Relaxed surfaces of Ga4SnSb3 (I-42m)

Miller indices refer to the conventional cell with roughly a = 6.2 Å, c = 12.3 Å. A slab's termination, or an adsorbate's site, needn't be the most stable one. Unless it was free, the lattice is the bulk crystal's, which may come from another functional.

A (110) slab (12 Ga, 9 Sb and 3 Sn atoms), relaxed in r2SCAN with the first 8 atoms held:
24
Lattice="7.5278 0 0 -2.5422 7.0855 0 0 0 25.126" pbc="T T F"
Sb 3.764 0 11.488
Ga 3.741 2.665 11.472
Sb -1.271 3.543 11.488
Ga -1.294 6.207 11.505
Sn 0 0 13.654
Ga -0.011 2.636 13.654
Sb 2.493 3.543 13.654
Ga 2.501 6.206 13.654
Sb -1.16 3.442 6.929
Sb 1.355 7.015 6.929
Ga 4.052 2.445 7.695
Ga -0.935 5.955 7.681
Ga -0.061 2.703 9.239
Ga 2.421 6.23 9.239
Sb 7.483 0.032 9.356
Sn 2.427 3.589 9.394
Ga 3.759 2.652 15.821
Sb -1.288 3.605 15.797
Sb 1.157 7.08 15.797
Ga -1.421 6.297 15.935
Ga 0.118 2.29 17.592
Ga 2.87 6.202 17.592
Sn 2.296 3.682 17.74
Sb -2.341 6.944 18.457

A (101) slab (24 Ga, 18 Sb and 6 Sn atoms), relaxed in r2SCAN:
48
Lattice="6.1262 0 0 0 13.7528 0 0 0 30.7344" pbc="T T F"
Sn 5.656 0.637 8.124
Sb 3.587 2.692 8.118
Sb 6.037 9.559 8.207
Ga 4.784 11.838 8.591
Ga 1.891 1 9.19
Ga 2.913 5.511 9.163
Ga 4.705 7.652 9.519
Sb 0.151 5.536 9.816
Sb 2.688 12.354 10.016
Ga 4.634 3.528 10.496
Ga 1.149 10.195 10.519
Sb 6.019 1.348 11.188
Sb 2.9 8.333 11.365
Ga 4.453 13.012 11.963
Ga 1.395 6.257 12.061
Sn 2.994 4.201 12.491
Sn 5.995 11.001 12.661
Ga 1.544 2.112 13.216
Ga 4.458 9.036 13.432
Sb 2.973 0.024 14.02
Sb 5.984 6.954 14.088
Ga 4.48 4.831 14.586
Ga 1.425 11.704 14.651
Sb 6.008 2.75 15.222
Sb 2.945 9.692 15.512
Ga 4.488 0.739 16.083
Ga 1.417 7.611 16.148
Sb 2.921 5.489 16.646
Sb 6.036 12.419 16.714
Ga 1.395 3.406 17.302
Ga 4.607 10.331 17.518
Sn 2.932 1.442 18.074
Sn 6.057 8.241 18.243
Ga 4.458 6.186 18.674
Ga 1.39 13.183 18.771
Sb 5.963 4.109 19.369
Sb 2.956 11.094 19.546
Ga 4.212 2.248 20.216
Ga 1.571 8.915 20.238
Sb 5.751 0.088 20.719
Sb 3.214 6.907 20.918
Ga 1.642 4.79 21.216
Ga 4.954 11.443 21.544
Ga 5.976 6.931 21.572
Ga 1.72 0.604 22.144
Sb 2.974 2.883 22.527
Sb 0.524 9.75 22.617
Sn 2.593 11.805 22.611

A (102) slab (20 Ga, 15 Sb and 5 Sn atoms), relaxed in r2SCAN:
40
Lattice="6.1262 0 0 0 17.3703 0 0 0 23.0003" pbc="T T F"
Sb 3.215 2.165 6.764
Sb 3.262 6.385 6.826
Sb 3.245 15.269 6.837
Sn 2.617 10.858 7.474
Ga 1.864 0.047 7.568
Ga 1.898 4.253 7.596
Ga 1.818 8.377 7.599
Ga 1.744 13.326 7.609
Ga 4.475 2.149 9.123
Sn 6.015 0.013 9.256
Sb 6.031 4.324 9.299
Ga 4.44 6.483 9.269
Ga 4.435 15.267 9.263
Sb 6.031 8.67 9.393
Ga 4.48 10.858 9.374
Sb 5.987 13.073 9.427
Ga 1.425 0.009 11.393
Sb 2.997 2.172 11.385
Ga 1.486 4.375 11.446
Sn 3.024 6.525 11.5
Sb 2.971 15.21 11.5
Ga 1.486 8.674 11.555
Sb 2.997 10.877 11.616
Ga 1.425 13.04 11.608
Ga 4.48 2.191 13.627
Sb 6.031 4.38 13.608
Sb 5.987 17.347 13.573
Ga 4.44 6.566 13.731
Sb 6.031 8.725 13.701
Sn 6.015 13.036 13.744
Ga 4.435 15.153 13.737
Ga 4.475 10.9 13.877
Ga 1.818 4.672 15.402
Ga 1.898 8.796 15.405
Ga 1.864 13.002 15.432
Ga 1.744 17.094 15.391
Sn 2.617 2.191 15.526
Sb 3.262 6.664 16.174
Sb 3.215 10.885 16.237
Sb 3.245 15.15 16.163

A (103) slab (24 Ga, 18 Sb and 6 Sn atoms), relaxed in r2SCAN with the first 18 atoms held:
48
Lattice="11.4772 0 0 3.27 11.8079 0 0 0 24.5094" pbc="T T F"
Sn 6.572 1.358 10.55
Sn 8.207 7.262 10.55
Ga 9.013 2.259 10.971
Ga 10.648 8.163 10.971
Sb 10.676 0.222 11.402
Sb 12.311 6.126 11.402
Ga 1.66 1.141 11.846
Ga 3.295 7.045 11.846
Sb 4.937 4.989 12.255
Sb 6.572 10.893 12.255
Ga 5.768 0.004 12.663
Ga 7.403 5.908 12.663
Sb 9.041 3.853 13.107
Sb 10.676 9.757 13.107
Ga 11.515 4.745 13.538
Ga 13.15 10.649 13.538
Sn 1.667 2.717 13.96
Sn 3.302 8.621 13.96
Sn 10.95 0.739 7.036
Sb 5.814 4.511 7.71
Sb 7.169 10.498 7.741
Ga 1.967 0.5 8.036
Ga 4.883 6.735 8.512
Sb 9.933 3.261 8.611
Sb 11.365 9.313 8.666
Ga 8.112 5.239 8.855
Ga 9.494 11.167 8.861
Ga 13.591 10.786 9.04
Sb 2.574 2.481 9.692
Ga 12.082 4.183 9.708
Sb 3.926 8.716 9.788
Ga 5.042 3.436 10.1
Ga 6.564 9.337 10.062
Ga 4.089 3.667 14.411
Ga 5.737 9.586 14.428
Sb 7.67 7.696 14.696
Sb 5.729 1.585 14.832
Ga 8.328 1.999 14.808
Ga 10.259 8.539 15.46
Ga 2.337 6.824 15.594
Ga 0.986 0.832 15.712
Sb 9.753 0.144 15.921
Sb 11.322 6.1 15.851
Ga 5.889 6.415 15.981
Ga 8.401 11.423 16.513
Sb 3.941 5.014 16.766
Sb 5.817 10.794 16.821
Sn 10.712 10.364 17.444

A (114) slab (20 Ga, 15 Sb and 5 Sn atoms), relaxed in r2SCAN with the first 16 atoms held:
40
Lattice="8.6637 0 0 4.3319 10.6284 0 0 0 25.5715" pbc="T T F"
Sn 4.332 3.566 10.904
Sb 8.664 3.566 10.904
Ga 4.332 6.202 10.902
Ga 8.664 6.229 10.883
Sb 6.498 7.115 12.158
Sb 10.83 7.115 12.158
Ga 6.481 9.78 12.169
Ga 10.846 9.78 12.169
Sb 4.332 0.035 13.413
Sn 8.664 0.035 13.413
Ga 4.332 2.698 13.393
Ga 8.664 2.671 13.412
Sb 2.166 3.584 14.668
Sb 6.498 3.584 14.668
Ga 6.514 6.248 14.679
Ga 10.813 6.248 14.679
Sb 2.866 3.328 6.94
Sb 5.798 3.328 6.94
Ga 6.421 5.743 7.593
Ga 10.907 5.743 7.593
Sn 8.664 6.876 8.263
Sb 4.332 7.132 8.32
Ga 8.664 9.434 8.755
Ga 4.332 9.633 8.924
Sb 2.227 0.13 9.644
Sb 6.437 0.13 9.644
Ga 2.235 2.85 9.557
Ga 6.428 2.85 9.557
Sn 8.664 7.349 15.779
Ga 4.332 9.772 16.013
Ga 8.664 9.994 15.964
Sb 4.332 6.886 16.111
Ga 2.065 2.827 17.2
Ga 6.599 2.827 17.2
Ga 4.332 4.227 17.317
Sb 2.237 0.133 17.423
Sb 6.427 0.133 17.423
Ga 8.664 5.628 17.694
Sb 8.664 3.379 18.87
Sn 4.332 1.652 18.961

A (211) slab (16 Ga, 12 Sb and 4 Sn atoms), relaxed in r2SCAN with the first 12 atoms held:
32
Lattice="7.5278 0 0 0.0494 11.4771 0 0 0 24.6249" pbc="T T F"
Sb 1.271 2.463 10.483
Ga 6.283 3.27 10.829
Sb 0.049 9.842 11.151
Ga 5.074 10.682 11.494
Sb 6.306 5.744 11.82
Ga 3.79 6.563 12.136
Sn 5.035 1.646 12.489
Ga 2.55 2.461 12.821
Sb 3.813 9.025 13.157
Ga 1.297 9.832 13.504
Sb 2.542 4.926 13.826
Ga 0.039 5.766 14.168
Sb 6.631 7.783 7.534
Sn 7.258 10.573 7.719
Ga 5.269 0.884 8.03
Sb 5.348 3.46 8.228
Ga 4.25 8.099 8.545
Ga 3.009 4.023 9.244
Sb 3.768 10.618 9.178
Ga 1.311 0.015 9.55
Sn 2.54 6.539 9.775
Ga 0.037 7.388 10.075
Sb 1.052 0.884 14.385
Ga 6.063 1.83 14.919
Sn 7.339 8.271 15.018
Ga 4.922 9.196 15.595
Ga 4.254 5.338 15.781
Ga 3.043 0.611 15.96
Sb 6.551 4.166 16.102
Ga 1.772 7.894 16.652
Sb 5.283 0.082 16.911
Sb 4.11 7.385 17.481

A (213) slab (20 Ga, 15 Sb and 5 Sn atoms), relaxed in r2SCAN with the first 16 atoms held:
40
Lattice="7.5278 0 0 2.4928 13.4698 0 0 0 25.3855" pbc="T T F"
Ga 3.787 9.763 10.567
Sb 5.035 7.427 10.84
Ga 7.52 11.838 11.13
Sb 8.799 9.517 11.409
Ga 1.294 0.441 11.697
Sn 5.035 11.606 11.979
Ga 5.046 2.554 12.244
Sb 6.306 0.226 12.549
Ga 1.294 4.652 12.845
Sb 2.542 2.316 13.118
Ga 5.027 6.727 13.409
Sb 6.306 4.405 13.688
Ga 8.822 8.8 13.976
Sn 2.542 6.495 14.258
Ga 5.046 10.913 14.522
Sb 6.306 8.585 14.827
Sn 8.309 8.239 7.157
Ga 6.239 9.922 7.502
Sb 3.48 9.952 7.865
Ga 2.445 12.32 8.154
Sb 7.367 12.251 8.397
Ga 3.8 1.113 8.681
Sb 1.208 1.008 9.014
Ga 7.543 3.338 9.204
Sn 5.006 3.192 9.596
Ga 3.745 5.426 9.813
Ga 7.49 7.854 9.759
Sb 1.181 5.429 10.228
Sb 2.456 10.829 15.243
Ga 8.498 13.145 15.218
Ga 2.729 1.572 15.729
Sn 7.592 1.668 15.974
Sb 6.156 12.605 16.277
Ga 6.179 3.895 16.376
Ga 2.508 5.618 16.746
Ga 6.083 7.263 17.1
Ga 3.04 9.168 17.096
Sb 3.789 3.354 17.374
Sb 7.657 5.422 18.007
Sb 3.854 7.294 18.552

A (111) slab (20 Ga, 15 Sb and 5 Sn atoms), relaxed in r2SCAN with the first 16 atoms held:
40
Lattice="8.6637 0 0 -4.3319 13.0527 0 0 0 24.005" pbc="T T F"
Ga 2.15 5.806 10.229
Ga 6.514 5.806 10.229
Sn 0 7.245 10.735
Sb 4.332 7.245 10.735
Ga 4.332 2.164 11.226
Ga 0 2.153 11.257
Sb 2.166 3.623 11.757
Sb 6.498 3.623 11.757
Ga -2.182 11.613 12.272
Ga 2.182 11.613 12.272
Sn 0 0 12.779
Sb 4.332 0 12.779
Ga 0 7.971 13.27
Ga 4.332 7.96 13.3
Sb -2.166 9.43 13.8
Sb 2.166 9.43 13.8
Sb 2.178 5.61 7.516
Sb 6.486 5.61 7.516
Ga 4.332 4.148 7.651
Ga 0 4.179 7.7
Sb 0 1.656 8.532
Sn 4.332 1.714 8.537
Ga 2.202 0.311 8.556
Ga 6.462 0.311 8.556
Ga 0 9.464 9.452
Ga 4.332 9.562 9.6
Sb -2.14 10.969 9.593
Sb 2.14 10.969 9.593
Sn 4.332 5.479 14.25
Ga 1.917 4.311 14.38
Ga 6.747 4.311 14.38
Sb 0 6.009 15.049
Ga 4.332 1.256 15.248
Ga 0 0.819 15.315
Sb 2.078 2.342 16.111
Sb 6.585 2.342 16.111
Ga -2.377 10.777 16.051
Ga 2.377 10.777 16.051
Sn 0 11.842 16.165
Sb 4.332 11.879 17.303

A (116) slab (24 Ga, 18 Sb and 6 Sn atoms), relaxed in r2SCAN with the first 20 atoms held:
48
Lattice="8.6637 0 0 0 14.3801 0 0 0 25.4245" pbc="T T F"
Ga 0 9.146 10.849
Ga 4.332 9.176 10.835
Ga 2.182 1.983 10.866
Ga 6.481 1.983 10.866
Sb 0 2.636 12.245
Sn 4.332 2.636 12.245
Sb 2.166 9.826 12.245
Sb 6.498 9.826 12.245
Ga 4.332 5.232 12.704
Ga 0 5.261 12.69
Ga 2.15 12.448 12.721
Ga 6.514 12.448 12.721
Sb 2.166 5.911 14.1
Sb 6.498 5.911 14.1
Sn 0 13.101 14.1
Sb 4.332 13.101 14.1
Ga 4.332 1.346 14.544
Ga 0 1.317 14.558
Ga 2.182 8.533 14.575
Ga 6.481 8.533 14.575
Ga 0.016 3.108 8.316
Sb 2.526 3.064 8.333
Sb 6.167 3.088 8.345
Sn 5.039 10.111 8.272
Ga 2.482 10.242 8.385
Sb 8.527 10.283 8.358
Ga 4.314 12.455 9.331
Ga 2.114 5.424 9.438
Ga 6.503 5.45 9.47
Ga 8.639 12.612 9.475
Sb 2.195 13.716 10.335
Sb 6.431 13.73 10.346
Sb 4.293 6.539 10.372
Sn 8.655 6.572 10.369
Sb 6.556 2.282 15.868
Sn 4.295 9.507 15.867
Sb 0.027 9.097 16.043
Sb 2.173 1.69 16.091
Ga 0.124 12.024 16.521
Ga 2.544 4.458 16.567
Ga 6.724 4.948 16.561
Ga 4.21 12.122 16.58
Sn 0.458 6.216 16.971
Ga 6.642 0.245 17.423
Ga 4.262 7.447 17.422
Sb 2.156 13.443 17.767
Sb 6.52 12.229 18.108
Sb 4.611 5.029 18.199
